Relaxed structures: Cmc21 Si2N2O(010) on R-3c InF3(0001)

1 cell of Si2N2O(010) on 2 of InF3(0001), with [001] along [11-20]; the film is strained by +4.8% and −0.8% in the plane and −0.6% along its normal. The learned potential PET-MAD placed the film on the substrate, for up to three pairs of terminations. DFT then relaxed up to 6 Å on each side of the interface, with the rest of the substrate held and the rest of the film rigid, and the same atoms of each slab alone.

The interface (48 F, 16 In, 28 N, 14 O and 28 Si atoms), relaxed in r2SCAN+rVV10:
134
Lattice="-2.5413 4.4017 0 -7.6241 -4.4017 0 0 0 51.2" pbc="T T F"
F -7.574 -0.059 6.856
F -2.084 1.088 6.957
F -2.796 3.577 6.962
F -6.876 -2.542 7.115
F -5.333 1.786 7.095
F -4.351 -0.766 7.271
In -8.661 -1.655 7.707
In -2.245 -0.776 7.805
In -4.901 -2.673 7.862
F -8.604 -0.086 9.208
F -5.869 -1.537 9.396
F -0.878 1.467 9.367
F -3.448 3.019 9.355
F -3.274 -0.027 9.501
F -6.116 1.396 9.473
In -5.061 -0.015 10.58
In -0.014 0.021 10.625
F -6.756 -2.97 11.827
F -4.277 -1.467 11.827
F -6.756 0.036 11.827
F -1.673 0.036 11.827
F -4.215 1.431 11.827
F -1.736 2.934 11.827
In -5.083 -2.934 13.062
In -2.541 1.467 13.062
F -5.951 -1.503 14.297
F -8.43 0 14.297
F -3.347 0 14.297
F -5.951 1.503 14.297
F -0.868 1.503 14.297
F -3.409 2.898 14.297
In -7.624 -1.467 15.533
In -2.541 -1.467 15.533
F -6.819 -2.934 16.768
F -9.297 -1.431 16.768
F -4.215 -1.431 16.768
F -6.756 -0.036 16.768
F -1.673 -0.036 16.768
F -4.277 1.467 16.768
In -5.083 0 18.003
In 0 0 18.003
F -5.888 -1.467 19.238
F -8.492 0.036 19.238
F -3.409 0.036 19.238
F -5.951 1.431 19.238
F -0.868 1.431 19.238
F -3.347 2.934 19.238
In -5.089 -2.939 20.463
In -2.531 1.474 20.476
F -9.237 -1.452 21.602
F -4.113 -1.501 21.576
F -6.764 -2.918 21.691
F -6.923 0.072 21.824
F -1.698 0.07 21.791
F -4.139 1.669 21.793
In -7.628 -1.524 22.947
In -2.583 -1.382 22.979
F -5.79 -1.271 23.803
F -3.607 0.105 23.86
F -8.834 -2.287 24.268
F -5.931 1.698 24.34
F -8.544 0.57 25.123
F -3.891 3.281 25.089
In -5.129 0.02 25.368
N -6.772 -0.923 26.381
N -3.503 0.981 26.394
Si -8.279 -0.165 26.528
Si -3.383 2.655 26.522
O -1.902 3.236 26.776
O -4.492 -1.072 27.55
Si -6.003 -1.676 27.692
Si -3.218 -0.059 27.695
N -8.224 1.018 27.797
N -4.436 3.215 27.784
N -6.777 -1.125 29.142
N -3.293 0.886 29.145
Si -7.297 0.549 29.221
Si -4.481 2.176 29.216
O -5.954 1.475 29.344
O -0.866 1.468 30.126
Si -7.05 -2.263 30.411
Si -2.167 0.554 30.411
N -8.376 0.875 30.548
N -4.218 3.272 30.543
N -7.153 -1.352 31.882
N -2.905 1.098 31.881
Si -8.328 -0.055 32.023
Si -3.438 2.764 32.023
O -2.165 3.717 32.344
O -4.706 -0.683 32.811
Si -5.98 -1.637 33.128
Si -3.244 -0.055 33.129
N -7.988 1.098 33.271
N -4.612 3.048 33.268
N -6.717 -1.103 34.61
N -3.341 0.849 34.611
Si -7.25 0.564 34.751
Si -4.516 2.146 34.751
O -5.977 1.516 35.072
O -0.894 1.518 35.539
Si -7.056 -2.256 35.858
Si -2.168 0.564 35.857
N -8.424 0.847 35.997
N -4.176 3.299 36
N -7.153 -1.352 37.339
N -2.905 1.098 37.338
Si -8.328 -0.055 37.48
Si -3.438 2.764 37.48
O -2.165 3.717 37.801
O -4.706 -0.683 38.268
Si -5.98 -1.637 38.585
Si -3.244 -0.055 38.586
N -7.988 1.098 38.728
N -4.612 3.048 38.726
N -6.73 -1.112 40.067
N -3.323 0.857 40.066
Si -7.263 0.56 40.211
Si -4.506 2.153 40.21
O -5.969 1.502 40.526
O -0.927 1.573 41.134
Si -7.052 -2.255 41.332
Si -2.174 0.562 41.333
N -8.45 0.826 41.437
N -4.141 3.315 41.435
N -7.044 -1.266 42.804
N -3.034 1.049 42.806
Si -8.309 -0.021 42.995
Si -3.48 2.768 42.995
O -2.086 3.58 43.245
Si -5.771 -1.745 43.82
Si -3.256 -0.292 43.823
N -7.917 1.137 44.137
N -4.677 3.01 44.137
O -4.809 -0.507 44.259

The strained slab of Cmc21 Si2N2O(010) alone (28 N, 14 O and 28 Si atoms), relaxed in r2SCAN+rVV10:
70
Lattice="-2.5413 4.4017 0 -7.6241 -4.4017 0 0 0 32" pbc="T T F"
O -9.842 -0.512 7.043
N -7.154 -1.346 7.141
N -2.839 1.144 7.141
Si -8.293 -0.271 7.473
Si -3.201 2.669 7.473
O -4.583 -0.818 8.061
Si -5.985 -1.614 8.307
Si -3.192 -0.002 8.307
N -8.083 1.064 8.5
N -4.462 3.154 8.499
N -6.653 -1.073 9.862
N -3.326 0.846 9.863
Si -7.219 0.578 9.971
Si -4.473 2.162 9.971
O -5.973 1.591 10.17
O -8.478 -2.875 10.772
Si -7.013 -2.233 11.092
Si -2.141 0.578 11.092
N -8.372 0.871 11.235
N -4.149 3.307 11.234
N -7.116 -1.336 12.578
N -2.868 1.114 12.577
Si -8.291 -0.039 12.719
Si -3.401 2.78 12.718
O -9.752 -0.669 13.039
O -4.669 -0.667 13.507
Si -5.943 -1.621 13.824
Si -3.207 -0.039 13.825
N -7.951 1.114 13.967
N -4.575 3.063 13.964
N -6.68 -1.087 15.305
N -3.304 0.865 15.306
Si -7.213 0.579 15.447
Si -4.479 2.162 15.447
O -5.94 1.532 15.768
O -8.481 -2.868 16.235
Si -7.019 -2.24 16.553
Si -2.131 0.58 16.552
N -8.387 0.863 16.692
N -4.139 3.315 16.695
N -7.116 -1.336 18.035
N -2.868 1.114 18.034
Si -8.291 -0.039 18.176
Si -3.401 2.78 18.175
O -9.752 -0.669 18.497
O -4.669 -0.667 18.964
Si -5.943 -1.621 19.281
Si -3.207 -0.039 19.282
N -7.951 1.114 19.424
N -4.575 3.063 19.421
N -6.693 -1.096 20.762
N -3.286 0.873 20.762
Si -7.226 0.575 20.906
Si -4.469 2.169 20.905
O -5.932 1.518 21.222
O -8.514 -2.813 21.83
Si -7.015 -2.239 22.027
Si -2.137 0.578 22.029
N -8.414 0.842 22.132
N -4.104 3.331 22.131
N -7.007 -1.25 23.5
N -2.997 1.064 23.501
Si -8.272 -0.005 23.69
Si -3.443 2.783 23.69
O -9.673 -0.806 23.941
Si -5.734 -1.729 24.515
Si -3.219 -0.276 24.518
N -7.88 1.153 24.832
N -4.64 3.026 24.832
O -4.772 -0.491 24.955

The interface (48 F, 16 In, 28 N, 14 O and 28 Si atoms), relaxed in r2SCAN+rVV10:
134
Lattice="-2.5413 4.4017 0 -7.6241 -4.4017 0 0 0 51.2" pbc="T T F"
F -7.574 -0.059 6.791
F -2.084 1.088 6.893
F -2.796 3.577 6.897
F -5.333 1.786 7.03
F -6.876 -2.542 7.05
F -4.351 -0.766 7.207
In -8.661 -1.655 7.643
In -2.245 -0.776 7.741
In -4.901 -2.673 7.797
F -8.604 -0.086 9.144
F -5.869 -1.537 9.331
F -0.878 1.467 9.302
F -3.448 3.019 9.29
F -3.274 -0.027 9.437
F -6.116 1.396 9.409
In -5.061 -0.015 10.515
In -0.014 0.021 10.56
F -6.756 -2.97 11.763
F -4.277 -1.467 11.763
F -6.756 0.036 11.763
F -1.673 0.036 11.763
F -4.215 1.431 11.763
F -1.736 2.934 11.763
In -5.083 -2.934 12.998
In -2.541 1.467 12.998
F -5.951 -1.503 14.233
F -8.43 0 14.233
F -3.347 0 14.233
F -5.951 1.503 14.233
F -0.868 1.503 14.233
F -3.409 2.898 14.233
In -7.624 -1.467 15.468
In -2.541 -1.467 15.468
F -6.819 -2.934 16.703
F -9.297 -1.431 16.703
F -4.215 -1.431 16.703
F -6.756 -0.036 16.703
F -1.673 -0.036 16.703
F -4.277 1.467 16.703
In -5.083 0 17.938
In 0 0 17.938
F -5.888 -1.467 19.173
F -8.492 0.036 19.173
F -3.409 0.036 19.173
F -5.951 1.431 19.173
F -0.868 1.431 19.173
F -3.347 2.934 19.173
In -7.638 1.455 20.38
In -2.528 1.487 20.425
F -4.198 -1.473 21.501
F -6.743 -2.9 21.63
F -9.217 -1.497 21.637
F -1.751 0.012 21.668
F -6.888 0.095 21.748
F -4.187 1.633 21.697
In -7.532 -1.485 22.919
In -2.668 -1.421 22.864
F -5.695 -1.136 23.772
F -3.564 0.118 23.824
F -8.512 -2.541 24.233
F -5.808 1.738 24.445
F -8.179 0.678 24.547
F -3.853 3.327 24.587
In -4.954 0.05 25.434
Si -8.184 0.083 26.045
O -9.554 -0.731 26.074
Si -3.311 2.882 26.064
N -6.776 -0.844 26.207
N -3.252 1.205 26.216
N -5.691 -3.205 27.367
N -1.723 -0.916 27.374
O -8.399 -2.749 27.506
Si -6.935 -1.99 27.488
Si -2.168 0.765 27.485
O -5.823 1.596 28.434
Si -7.182 0.753 28.698
Si -4.412 2.35 28.699
N -6.758 -0.946 28.876
N -3.152 1.135 28.881
N -5.39 -3.107 30.172
N -1.966 -1.133 30.175
Si -5.926 -1.44 30.311
Si -3.14 0.166 30.313
O -4.623 -0.482 30.537
O -9.705 -0.481 31.142
Si -8.243 0.148 31.445
Si -3.355 2.968 31.444
N -7.07 -1.151 31.584
N -2.822 1.301 31.587
N -8.34 1.052 32.926
N -4.092 3.502 32.925
Si -6.974 -2.053 33.067
Si -2.084 0.767 33.067
O -8.435 -2.682 33.388
O -5.894 1.721 33.855
Si -7.168 0.767 34.173
Si -4.431 2.349 34.173
N -6.634 -0.899 34.315
N -3.258 1.05 34.313
N -7.904 1.301 35.654
N -4.528 3.253 35.655
Si -5.896 -1.434 35.795
Si -3.162 0.148 35.796
O -4.623 -0.481 36.117
O -9.706 -0.479 36.584
Si -8.243 0.148 36.902
Si -3.355 2.968 36.901
N -7.07 -1.151 37.041
N -2.822 1.301 37.044
N -8.34 1.052 38.383
N -4.092 3.502 38.383
Si -6.974 -2.053 38.524
Si -2.084 0.767 38.524
O -8.435 -2.682 38.845
O -5.885 1.705 39.301
Si -7.169 0.77 39.629
Si -4.431 2.348 39.63
N -6.643 -0.898 39.773
N -3.25 1.057 39.775
N -5.35 -3.084 41.106
N -2.003 -1.153 41.106
Si -5.88 -1.428 41.237
Si -3.175 0.133 41.238
O -4.643 -0.448 41.553
O -9.607 -0.653 41.79
Si -8.295 0.157 42.35
Si -3.339 3.017 42.351
N -7.047 -1.093 42.512
N -2.878 1.312 42.511
Si -7.125 -2.281 43.683
Si -1.808 0.784 43.681
N -6.046 -3.453 43.79
N -1.331 -0.735 43.793
O -8.611 -2.376 44.368

The strained slab of Cmc21 Si2N2O(010) alone (28 N, 14 O and 28 Si atoms), relaxed in r2SCAN+rVV10:
70
Lattice="-2.5413 4.4017 0 -7.6241 -4.4017 0 0 0 32" pbc="T T F"
O -9.875 -0.169 6.615
N -7.301 -1.224 7.173
N -2.624 1.476 7.173
Si -8.39 -0.061 7.296
Si -3.087 3 7.296
N -5.777 -3.269 8.464
N -1.615 -0.866 8.464
Si -7.027 -2.015 8.618
Si -2.077 0.844 8.619
O -8.341 -2.826 9.17
O -5.918 1.782 9.423
Si -7.156 0.801 9.743
Si -4.45 2.363 9.743
N -6.63 -0.856 9.871
N -3.278 1.079 9.872
N -5.38 -3.073 11.205
N -1.983 -1.112 11.205
Si -5.907 -1.402 11.351
Si -3.168 0.179 11.352
O -4.621 -0.466 11.681
O -9.71 -0.454 12.147
Si -8.249 0.177 12.461
Si -3.361 2.996 12.46
N -7.076 -1.123 12.6
N -2.828 1.33 12.603
N -5.804 -3.322 13.942
N -1.557 -0.871 13.941
Si -6.979 -2.025 14.083
Si -2.09 0.795 14.083
O -8.441 -2.654 14.404
O -5.899 1.75 14.871
Si -7.173 0.796 15.188
Si -4.437 2.377 15.189
N -6.64 -0.871 15.331
N -3.264 1.078 15.328
N -5.369 -3.072 16.67
N -1.992 -1.121 16.671
Si -5.902 -1.406 16.811
Si -3.167 0.176 16.812
O -4.629 -0.453 17.133
O -9.711 -0.451 17.6
Si -8.249 0.177 17.918
Si -3.361 2.996 17.917
N -7.076 -1.123 18.057
N -2.828 1.33 18.06
N -5.804 -3.322 19.399
N -1.557 -0.871 19.398
Si -6.979 -2.025 19.54
Si -2.09 0.795 19.54
O -8.441 -2.654 19.861
O -5.891 1.733 20.317
Si -7.175 0.798 20.645
Si -4.437 2.376 20.645
N -6.648 -0.87 20.789
N -3.255 1.085 20.79
N -5.356 -3.056 22.122
N -2.009 -1.124 22.122
Si -5.886 -1.4 22.253
Si -3.181 0.161 22.254
O -4.649 -0.42 22.569
O -9.612 -0.625 22.806
Si -8.3 0.186 23.366
Si -3.345 3.045 23.367
N -7.053 -1.065 23.528
N -2.883 1.34 23.527
Si -7.13 -2.252 24.699
Si -1.814 0.812 24.697
N -6.051 -3.425 24.806
N -1.337 -0.707 24.808
O -8.617 -2.348 25.384
